Relaxed structures from a DFT study of S at the Σ19 (331)[1-10] symmetric tilt grain boundary in fcc Cu

They can include metastable forms and reference structures, such as a clean host or a free molecule. Learned potentials proposed many of the starting structures, and made any amorphous part.

A slab (Cu223S), relaxed in r2SCAN with the first 40 atoms held:
224
Lattice="10.1135 0 0 5.0567 11.0209 0 0 0 35.09" pbc="T T F"
Cu 2.552 3.727 16.193
Cu 5.08 3.727 16.193
Cu 7.609 3.727 16.193
Cu 10.136 3.727 16.193
Cu 6.344 9.017 16.222
Cu 8.873 9.017 16.222
Cu 11.401 9.017 16.222
Cu 13.929 9.017 16.222
Cu 5.08 7.002 16.866
Cu 7.609 7.002 16.866
Cu 10.136 7.002 16.866
Cu 12.665 7.002 16.866
Cu 1.288 1.802 16.977
Cu 3.816 1.802 16.977
Cu 6.344 1.802 16.977
Cu 8.873 1.802 16.977
Cu 3.816 5.092 17.889
Cu 6.344 5.092 17.889
Cu 8.873 5.092 17.889
Cu 11.401 5.092 17.889
Cu 6.344 10.6 18.014
Cu 8.873 10.6 18.014
Cu 11.401 10.6 18.014
Cu 13.929 10.6 18.014
Cu 3.816 7.354 18.901
Cu 6.344 7.354 18.901
Cu 8.873 7.354 18.901
Cu 11.401 7.354 18.901
Cu 2.552 1.525 19.023
Cu 5.08 1.525 19.023
Cu 7.609 1.525 19.023
Cu 10.136 1.525 19.023
Cu 3.816 3.534 19.698
Cu 6.344 3.534 19.698
Cu 8.873 3.534 19.698
Cu 11.401 3.534 19.698
Cu 5.08 9.261 19.727
Cu 7.609 9.261 19.727
Cu 10.136 9.261 19.727
Cu 12.665 9.261 19.727
S 10.139 5.733 6.386
Cu 7.621 5.93 6.449
Cu 12.658 5.933 6.449
Cu 1.288 0.411 6.482
Cu 3.813 0.425 6.473
Cu 6.352 0.426 6.473
Cu 8.876 0.411 6.482
Cu 5.083 5.926 6.477
Cu 3.819 3.914 7.179
Cu 6.347 3.913 7.177
Cu 8.866 3.879 7.15
Cu 11.41 3.882 7.153
Cu 5.083 9.422 7.186
Cu 7.614 9.428 7.183
Cu 12.665 9.427 7.182
Cu 10.14 9.472 7.208
Cu 2.547 1.923 7.954
Cu 5.082 1.915 7.959
Cu 7.616 1.922 7.955
Cu 10.139 1.896 7.977
Cu 3.809 7.428 7.955
Cu 6.356 7.428 7.956
Cu 8.885 7.44 7.956
Cu 11.391 7.44 7.955
Cu 2.568 5.367 8.83
Cu 5.081 5.366 8.833
Cu 7.594 5.365 8.829
Cu 10.137 5.384 8.802
Cu 6.344 10.874 8.847
Cu 8.865 10.893 8.846
Cu 11.412 10.893 8.846
Cu 13.932 10.874 8.848
Cu 3.819 3.308 9.625
Cu 6.343 3.307 9.625
Cu 8.873 3.316 9.613
Cu 11.403 3.317 9.614
Cu 5.081 8.839 9.638
Cu 7.617 8.839 9.635
Cu 12.657 8.838 9.634
Cu 10.138 8.853 9.643
Cu 3.82 6.823 10.448
Cu 6.343 6.823 10.448
Cu 8.873 6.819 10.438
Cu 11.403 6.819 10.438
Cu 2.551 1.294 10.467
Cu 5.082 1.291 10.463
Cu 7.612 1.293 10.466
Cu 10.138 1.292 10.471
Cu 2.553 4.76 11.243
Cu 5.082 4.758 11.244
Cu 7.611 4.758 11.243
Cu 10.138 4.764 11.222
Cu 6.35 10.298 11.301
Cu 8.876 10.305 11.308
Cu 11.401 10.305 11.307
Cu 13.927 10.298 11.299
Cu 1.289 2.723 12.087
Cu 3.816 2.72 12.091
Cu 6.347 2.72 12.091
Cu 8.874 2.724 12.086
Cu 5.082 8.291 12.101
Cu 7.612 8.288 12.097
Cu 10.138 8.287 12.099
Cu 12.665 8.287 12.097
Cu 3.817 6.22 12.859
Cu 6.346 6.218 12.86
Cu 8.874 6.219 12.86
Cu 11.401 6.219 12.859
Cu 2.552 0.714 12.975
Cu 5.081 0.718 12.974
Cu 7.612 0.714 12.974
Cu 10.138 0.71 12.97
Cu 2.552 4.172 13.687
Cu 5.081 4.171 13.688
Cu 7.612 4.172 13.688
Cu 10.139 4.175 13.68
Cu 6.347 9.748 13.808
Cu 8.874 9.749 13.806
Cu 11.403 9.75 13.806
Cu 13.931 9.748 13.807
Cu 5.083 7.677 14.488
Cu 7.612 7.678 14.487
Cu 10.14 7.679 14.489
Cu 12.668 7.678 14.488
Cu 1.289 2.159 14.574
Cu 3.817 2.161 14.577
Cu 6.348 2.161 14.577
Cu 8.878 2.16 14.574
Cu 3.817 5.635 15.273
Cu 6.347 5.634 15.272
Cu 8.875 5.633 15.273
Cu 11.403 5.635 15.274
Cu 2.553 0.103 15.592
Cu 5.082 0.103 15.586
Cu 7.61 0.103 15.588
Cu 10.138 0.103 15.589
Cu 5.08 5.648 20.297
Cu 7.609 5.649 20.298
Cu 10.137 5.649 20.3
Cu 12.666 5.649 20.299
Cu 1.288 0.157 20.623
Cu 3.817 0.157 20.623
Cu 6.345 0.157 20.623
Cu 8.874 0.157 20.624
Cu 3.814 7.695 21.319
Cu 6.343 7.695 21.319
Cu 8.871 7.695 21.319
Cu 11.399 7.695 21.319
Cu 2.55 2.192 21.416
Cu 5.079 2.192 21.416
Cu 7.607 2.192 21.415
Cu 10.136 2.192 21.415
Cu 3.814 4.269 22.095
Cu 6.342 4.269 22.095
Cu 8.87 4.27 22.095
Cu 11.399 4.27 22.095
Cu 5.078 9.71 22.215
Cu 7.607 9.71 22.215
Cu 10.135 9.71 22.215
Cu 12.663 9.71 22.215
Cu 5.078 6.257 22.919
Cu 7.606 6.257 22.92
Cu 10.135 6.258 22.921
Cu 12.663 6.257 22.92
Cu 1.286 0.733 23.041
Cu 3.814 0.733 23.04
Cu 6.343 0.733 23.04
Cu 8.871 0.733 23.041
Cu 2.551 2.804 23.803
Cu 5.079 2.803 23.804
Cu 7.608 2.804 23.803
Cu 10.136 2.804 23.803
Cu 3.815 8.26 23.814
Cu 6.344 8.26 23.814
Cu 8.872 8.26 23.814
Cu 11.4 8.26 23.814
Cu 3.814 4.83 24.587
Cu 6.343 4.83 24.587
Cu 8.871 4.83 24.587
Cu 11.399 4.83 24.587
Cu 5.079 10.301 24.664
Cu 7.607 10.302 24.664
Cu 10.135 10.302 24.664
Cu 12.664 10.301 24.664
Cu 5.079 6.823 25.435
Cu 7.608 6.823 25.436
Cu 10.136 6.823 25.436
Cu 12.664 6.823 25.436
Cu 1.287 1.327 25.457
Cu 3.815 1.327 25.457
Cu 6.344 1.327 25.457
Cu 8.872 1.327 25.457
Cu 2.55 3.383 26.228
Cu 5.079 3.383 26.228
Cu 7.607 3.383 26.229
Cu 10.135 3.383 26.229
Cu 6.343 8.856 26.263
Cu 8.872 8.856 26.263
Cu 11.4 8.856 26.262
Cu 13.928 8.855 26.262
Cu 3.815 5.426 27.104
Cu 6.343 5.426 27.104
Cu 8.872 5.426 27.104
Cu 11.4 5.426 27.104
Cu 5.08 10.936 27.14
Cu 7.608 10.936 27.14
Cu 10.137 10.936 27.14
Cu 12.665 10.936 27.14
Cu 1.287 1.922 27.895
Cu 3.815 1.922 27.894
Cu 6.344 1.922 27.894
Cu 8.872 1.922 27.894
Cu 5.08 7.402 27.911
Cu 7.608 7.402 27.911
Cu 10.136 7.402 27.911
Cu 12.665 7.402 27.91
Cu 2.551 3.931 28.594
Cu 5.08 3.932 28.594
Cu 7.608 3.932 28.594
Cu 10.136 3.931 28.595
Cu 6.346 9.418 28.613
Cu 8.874 9.418 28.613
Cu 11.402 9.418 28.613
Cu 13.931 9.417 28.613

A slab (Cu224S), relaxed in r2SCAN with the first 40 atoms held:
225
Lattice="10.1135 0 0 5.0567 11.0209 0 0 0 35.09" pbc="T T F"
Cu 2.552 3.727 16.193
Cu 5.08 3.727 16.193
Cu 7.609 3.727 16.193
Cu 10.136 3.727 16.193
Cu 6.344 9.017 16.222
Cu 8.873 9.017 16.222
Cu 11.401 9.017 16.222
Cu 13.929 9.017 16.222
Cu 5.08 7.002 16.866
Cu 7.609 7.002 16.866
Cu 10.136 7.002 16.866
Cu 12.665 7.002 16.866
Cu 1.288 1.802 16.977
Cu 3.816 1.802 16.977
Cu 6.344 1.802 16.977
Cu 8.873 1.802 16.977
Cu 3.816 5.092 17.889
Cu 6.344 5.092 17.889
Cu 8.873 5.092 17.889
Cu 11.401 5.092 17.889
Cu 6.344 10.6 18.014
Cu 8.873 10.6 18.014
Cu 11.401 10.6 18.014
Cu 13.929 10.6 18.014
Cu 3.816 7.354 18.901
Cu 6.344 7.354 18.901
Cu 8.873 7.354 18.901
Cu 11.401 7.354 18.901
Cu 2.552 1.525 19.023
Cu 5.08 1.525 19.023
Cu 7.609 1.525 19.023
Cu 10.136 1.525 19.023
Cu 3.816 3.534 19.698
Cu 6.344 3.534 19.698
Cu 8.873 3.534 19.698
Cu 11.401 3.534 19.698
Cu 5.08 9.261 19.727
Cu 7.609 9.261 19.727
Cu 10.136 9.261 19.727
Cu 12.665 9.261 19.727
S 6.348 4.876 5.102
Cu 5 6.021 6.382
Cu 7.694 6.023 6.383
Cu 1.291 0.396 6.471
Cu 3.814 0.396 6.474
Cu 6.347 0.404 6.476
Cu 8.88 0.396 6.474
Cu 10.168 5.957 6.485
Cu 12.64 5.956 6.485
Cu 6.347 3.822 7.069
Cu 3.801 3.915 7.17
Cu 8.894 3.917 7.171
Cu 11.405 3.914 7.163
Cu 5.083 9.408 7.183
Cu 7.611 9.408 7.183
Cu 10.139 9.42 7.186
Cu 12.668 9.42 7.186
Cu 2.551 1.911 7.947
Cu 10.141 1.911 7.947
Cu 5.072 1.891 7.967
Cu 7.621 1.892 7.967
Cu 3.816 7.431 7.977
Cu 6.346 7.429 7.98
Cu 8.876 7.432 7.978
Cu 11.403 7.451 7.991
Cu 2.56 5.366 8.823
Cu 5.088 5.372 8.784
Cu 7.603 5.372 8.784
Cu 10.132 5.366 8.824
Cu 6.346 10.877 8.837
Cu 8.871 10.873 8.842
Cu 11.402 10.873 8.845
Cu 13.934 10.873 8.842
Cu 3.821 3.313 9.606
Cu 6.345 3.324 9.564
Cu 8.869 3.314 9.607
Cu 11.402 3.309 9.619
Cu 5.082 8.851 9.652
Cu 7.609 8.851 9.652
Cu 10.136 8.852 9.658
Cu 12.668 8.852 9.659
Cu 3.819 6.818 10.45
Cu 6.346 6.814 10.442
Cu 8.872 6.818 10.45
Cu 11.402 6.815 10.444
Cu 2.553 1.296 10.456
Cu 5.082 1.293 10.463
Cu 7.609 1.294 10.463
Cu 10.138 1.296 10.456
Cu 2.555 4.755 11.239
Cu 5.084 4.754 11.225
Cu 7.608 4.755 11.225
Cu 10.137 4.755 11.24
Cu 6.346 10.309 11.307
Cu 8.873 10.31 11.309
Cu 11.402 10.311 11.313
Cu 13.932 10.31 11.31
Cu 1.288 2.72 12.089
Cu 3.818 2.723 12.08
Cu 6.346 2.725 12.07
Cu 8.873 2.723 12.081
Cu 5.082 8.289 12.1
Cu 7.609 8.289 12.101
Cu 10.14 8.289 12.102
Cu 12.664 8.289 12.102
Cu 3.818 6.213 12.858
Cu 6.345 6.214 12.853
Cu 8.872 6.214 12.857
Cu 11.402 6.216 12.86
Cu 2.553 0.718 12.973
Cu 5.081 0.719 12.978
Cu 7.61 0.719 12.977
Cu 10.138 0.718 12.972
Cu 2.553 4.17 13.687
Cu 5.083 4.17 13.682
Cu 7.609 4.17 13.682
Cu 10.138 4.17 13.687
Cu 6.346 9.751 13.809
Cu 8.876 9.751 13.806
Cu 11.403 9.752 13.812
Cu 13.93 9.75 13.806
Cu 5.084 7.677 14.486
Cu 7.611 7.677 14.486
Cu 10.139 7.677 14.488
Cu 12.669 7.677 14.488
Cu 1.29 2.159 14.577
Cu 3.819 2.162 14.573
Cu 6.347 2.163 14.572
Cu 8.875 2.163 14.574
Cu 3.818 5.633 15.27
Cu 6.346 5.634 15.27
Cu 8.874 5.633 15.271
Cu 11.403 5.634 15.272
Cu 2.554 0.103 15.587
Cu 5.081 0.104 15.593
Cu 7.61 0.104 15.594
Cu 10.137 0.103 15.588
Cu 5.081 5.649 20.299
Cu 7.609 5.649 20.298
Cu 10.137 5.648 20.298
Cu 12.665 5.649 20.299
Cu 1.288 0.157 20.624
Cu 3.817 0.157 20.625
Cu 6.345 0.156 20.624
Cu 8.873 0.157 20.624
Cu 3.814 7.694 21.319
Cu 6.342 7.695 21.319
Cu 8.871 7.695 21.32
Cu 11.399 7.694 21.319
Cu 2.551 2.191 21.416
Cu 5.079 2.192 21.416
Cu 7.607 2.192 21.416
Cu 10.136 2.192 21.416
Cu 3.814 4.269 22.096
Cu 6.342 4.269 22.095
Cu 8.87 4.269 22.095
Cu 11.399 4.269 22.095
Cu 5.078 9.709 22.216
Cu 7.606 9.709 22.216
Cu 10.134 9.709 22.216
Cu 12.663 9.709 22.216
Cu 5.078 6.257 22.921
Cu 7.606 6.257 22.921
Cu 10.134 6.257 22.921
Cu 12.663 6.257 22.921
Cu 1.286 0.732 23.042
Cu 3.814 0.733 23.042
Cu 6.342 0.733 23.042
Cu 8.871 0.733 23.042
Cu 2.551 2.803 23.805
Cu 5.079 2.803 23.805
Cu 7.607 2.803 23.805
Cu 10.136 2.803 23.805
Cu 3.815 8.259 23.816
Cu 6.343 8.259 23.816
Cu 8.871 8.259 23.816
Cu 11.4 8.259 23.815
Cu 3.814 4.83 24.589
Cu 6.342 4.83 24.588
Cu 8.871 4.83 24.588
Cu 11.399 4.83 24.588
Cu 5.079 10.301 24.666
Cu 7.607 10.3 24.666
Cu 10.135 10.3 24.666
Cu 12.664 10.301 24.666
Cu 5.079 6.823 25.438
Cu 7.607 6.822 25.438
Cu 10.136 6.823 25.437
Cu 12.664 6.823 25.437
Cu 1.287 1.327 25.459
Cu 3.815 1.327 25.459
Cu 6.343 1.326 25.459
Cu 8.872 1.327 25.459
Cu 2.55 3.382 26.23
Cu 5.078 3.382 26.23
Cu 7.607 3.382 26.23
Cu 10.135 3.382 26.23
Cu 6.343 8.855 26.265
Cu 8.871 8.855 26.265
Cu 11.4 8.855 26.265
Cu 13.928 8.855 26.265
Cu 3.814 5.426 27.107
Cu 6.343 5.425 27.106
Cu 8.871 5.426 27.107
Cu 11.399 5.426 27.106
Cu 5.08 10.936 27.144
Cu 7.608 10.936 27.144
Cu 10.136 10.936 27.143
Cu 12.665 10.936 27.143
Cu 1.286 1.922 27.897
Cu 3.815 1.922 27.897
Cu 6.343 1.922 27.898
Cu 8.872 1.922 27.898
Cu 5.079 7.402 27.914
Cu 7.608 7.402 27.914
Cu 10.136 7.402 27.914
Cu 12.664 7.402 27.914
Cu 2.551 3.932 28.598
Cu 5.079 3.931 28.598
Cu 7.608 3.931 28.598
Cu 10.136 3.931 28.598
Cu 6.345 9.417 28.617
Cu 8.873 9.417 28.617
Cu 11.402 9.417 28.617
Cu 13.93 9.417 28.618

A slab (Cu224S), relaxed in r2SCAN with the first 40 atoms held:
225
Lattice="10.1135 0 0 5.0567 11.0209 0 0 0 35.09" pbc="T T F"
Cu 2.552 3.727 16.193
Cu 5.08 3.727 16.193
Cu 7.609 3.727 16.193
Cu 10.136 3.727 16.193
Cu 6.344 9.017 16.222
Cu 8.873 9.017 16.222
Cu 11.401 9.017 16.222
Cu 13.929 9.017 16.222
Cu 5.08 7.002 16.866
Cu 7.609 7.002 16.866
Cu 10.136 7.002 16.866
Cu 12.665 7.002 16.866
Cu 1.288 1.802 16.977
Cu 3.816 1.802 16.977
Cu 6.344 1.802 16.977
Cu 8.873 1.802 16.977
Cu 3.816 5.092 17.889
Cu 6.344 5.092 17.889
Cu 8.873 5.092 17.889
Cu 11.401 5.092 17.889
Cu 6.344 10.6 18.014
Cu 8.873 10.6 18.014
Cu 11.401 10.6 18.014
Cu 13.929 10.6 18.014
Cu 3.816 7.354 18.901
Cu 6.344 7.354 18.901
Cu 8.873 7.354 18.901
Cu 11.401 7.354 18.901
Cu 2.552 1.525 19.023
Cu 5.08 1.525 19.023
Cu 7.609 1.525 19.023
Cu 10.136 1.525 19.023
Cu 3.816 3.534 19.698
Cu 6.344 3.534 19.698
Cu 8.873 3.534 19.698
Cu 11.401 3.534 19.698
Cu 5.08 9.261 19.727
Cu 7.609 9.261 19.727
Cu 10.136 9.261 19.727
Cu 12.665 9.261 19.727
Cu 1.293 0.405 6.471
Cu 3.821 0.405 6.471
Cu 6.35 0.405 6.471
Cu 8.878 0.405 6.471
Cu 5.086 5.934 6.474
Cu 7.614 5.934 6.474
Cu 10.142 5.934 6.474
Cu 12.671 5.934 6.474
Cu 3.822 3.913 7.166
Cu 6.35 3.913 7.165
Cu 8.879 3.913 7.165
Cu 11.407 3.913 7.165
Cu 5.085 9.421 7.18
Cu 7.614 9.421 7.181
Cu 10.142 9.421 7.181
Cu 12.67 9.421 7.181
Cu 2.556 1.915 7.946
Cu 5.085 1.915 7.947
Cu 7.613 1.915 7.946
Cu 10.141 1.915 7.946
Cu 3.82 7.435 7.968
Cu 6.349 7.435 7.968
Cu 8.877 7.435 7.968
Cu 11.405 7.435 7.968
Cu 2.555 5.365 8.826
Cu 5.084 5.365 8.826
Cu 7.612 5.365 8.825
Cu 10.14 5.365 8.826
Cu 6.347 10.882 8.838
Cu 8.876 10.882 8.838
Cu 11.404 10.881 8.838
Cu 13.933 10.881 8.838
Cu 3.819 3.308 9.617
Cu 6.347 3.308 9.617
Cu 8.875 3.308 9.616
Cu 11.404 3.308 9.616
Cu 5.083 8.851 9.646
Cu 7.611 8.852 9.646
Cu 10.14 8.852 9.646
Cu 12.668 8.852 9.646
Cu 3.819 6.822 10.445
Cu 6.348 6.822 10.445
Cu 8.875 6.822 10.445
Cu 11.404 6.822 10.445
Cu 2.554 1.294 10.457
Cu 5.083 1.294 10.458
Cu 7.611 1.294 10.456
Cu 10.14 1.294 10.457
Cu 2.554 4.756 11.241
Cu 5.083 4.756 11.242
Cu 7.611 4.756 11.241
Cu 10.139 4.756 11.241
Cu 6.347 10.309 11.305
Cu 8.876 10.309 11.305
Cu 11.404 10.309 11.304
Cu 13.932 10.309 11.305
Cu 1.29 2.72 12.088
Cu 3.818 2.72 12.088
Cu 6.347 2.72 12.088
Cu 8.875 2.721 12.087
Cu 5.083 8.291 12.1
Cu 7.611 8.291 12.1
Cu 10.139 8.29 12.1
Cu 12.668 8.291 12.099
Cu 3.818 6.218 12.858
Cu 6.347 6.218 12.858
Cu 8.874 6.218 12.858
Cu 11.403 6.218 12.858
Cu 2.554 0.716 12.971
Cu 5.082 0.716 12.973
Cu 7.611 0.716 12.971
Cu 10.139 0.716 12.972
Cu 2.554 4.171 13.689
Cu 5.083 4.17 13.688
Cu 7.611 4.171 13.688
Cu 10.14 4.171 13.688
Cu 6.346 9.751 13.808
Cu 8.874 9.751 13.807
Cu 11.403 9.751 13.807
Cu 13.931 9.751 13.808
Cu 5.084 7.678 14.487
Cu 7.612 7.679 14.487
Cu 10.14 7.678 14.487
Cu 12.669 7.679 14.487
Cu 1.292 2.159 14.575
Cu 3.82 2.159 14.575
Cu 6.348 2.16 14.575
Cu 8.877 2.16 14.575
Cu 3.819 5.635 15.271
Cu 6.347 5.635 15.271
Cu 8.875 5.635 15.271
Cu 11.403 5.635 15.271
Cu 2.553 0.103 15.59
Cu 5.081 0.102 15.593
Cu 7.61 0.103 15.59
Cu 10.138 0.103 15.591
Cu 5.08 5.648 20.294
Cu 7.608 5.647 20.295
Cu 10.137 5.649 20.302
Cu 12.666 5.648 20.298
Cu 1.288 0.157 20.62
Cu 3.817 0.158 20.624
Cu 6.345 0.157 20.625
Cu 8.873 0.156 20.621
Cu 3.817 7.689 21.321
Cu 6.341 7.688 21.322
Cu 8.87 7.693 21.322
Cu 11.4 7.694 21.321
Cu 2.552 2.195 21.414
Cu 5.08 2.193 21.415
Cu 7.607 2.194 21.413
Cu 10.136 2.195 21.413
Cu 3.817 4.271 22.095
Cu 6.34 4.271 22.095
Cu 8.87 4.272 22.097
Cu 11.398 4.272 22.097
Cu 5.078 9.707 22.214
Cu 7.605 9.709 22.212
Cu 10.134 9.71 22.215
Cu 12.664 9.709 22.212
Cu 5.078 6.247 22.934
Cu 7.608 6.252 22.922
Cu 10.135 6.257 22.93
Cu 12.662 6.252 22.922
Cu 1.287 0.739 23.031
Cu 3.812 0.738 23.04
Cu 6.345 0.737 23.04
Cu 8.87 0.738 23.031
Cu 2.551 2.812 23.801
Cu 5.079 2.81 23.804
Cu 7.607 2.814 23.801
Cu 10.136 2.809 23.8
Cu 3.812 8.252 23.813
Cu 6.345 8.252 23.813
Cu 8.87 8.258 23.816
Cu 11.402 8.258 23.817
Cu 3.804 4.823 24.604
Cu 6.353 4.823 24.603
Cu 8.877 4.824 24.601
Cu 11.394 4.824 24.601
Cu 5.079 10.296 24.647
Cu 7.603 10.3 24.652
Cu 10.135 10.303 24.66
Cu 12.667 10.299 24.651
Cu 1.294 1.344 25.446
Cu 3.819 1.343 25.448
Cu 6.339 1.343 25.448
Cu 8.863 1.344 25.445
Cu 5.079 6.822 25.435
Cu 7.611 6.817 25.437
Cu 10.136 6.822 25.446
Cu 12.661 6.817 25.437
Cu 5.078 3.401 26.233
Cu 2.527 3.359 26.262
Cu 7.628 3.359 26.262
Cu 10.135 3.361 26.258
Cu 6.349 8.849 26.269
Cu 11.397 8.85 26.261
Cu 13.921 8.848 26.27
Cu 8.874 8.85 26.261
Cu 5.079 10.921 27.006
Cu 3.816 5.442 27.116
Cu 6.342 5.442 27.117
Cu 8.864 5.435 27.115
Cu 11.407 5.435 27.114
Cu 7.648 10.93 27.08
Cu 10.136 10.944 27.131
Cu 12.624 10.93 27.08
Cu 3.823 1.929 27.892
Cu 6.334 1.927 27.891
Cu 5.079 7.442 27.912
Cu 7.588 7.443 27.925
Cu 10.136 7.395 27.921
Cu 12.684 7.442 27.925
Cu 1.298 1.87 27.999
Cu 8.859 1.869 28.001
Cu 2.554 3.935 28.602
Cu 5.079 3.941 28.602
Cu 7.604 3.934 28.603
Cu 10.136 3.959 28.6
Cu 8.888 9.425 28.606
Cu 11.387 9.423 28.606
Cu 6.372 9.503 28.667
Cu 13.902 9.501 28.668
S 10.136 0.291 29.33
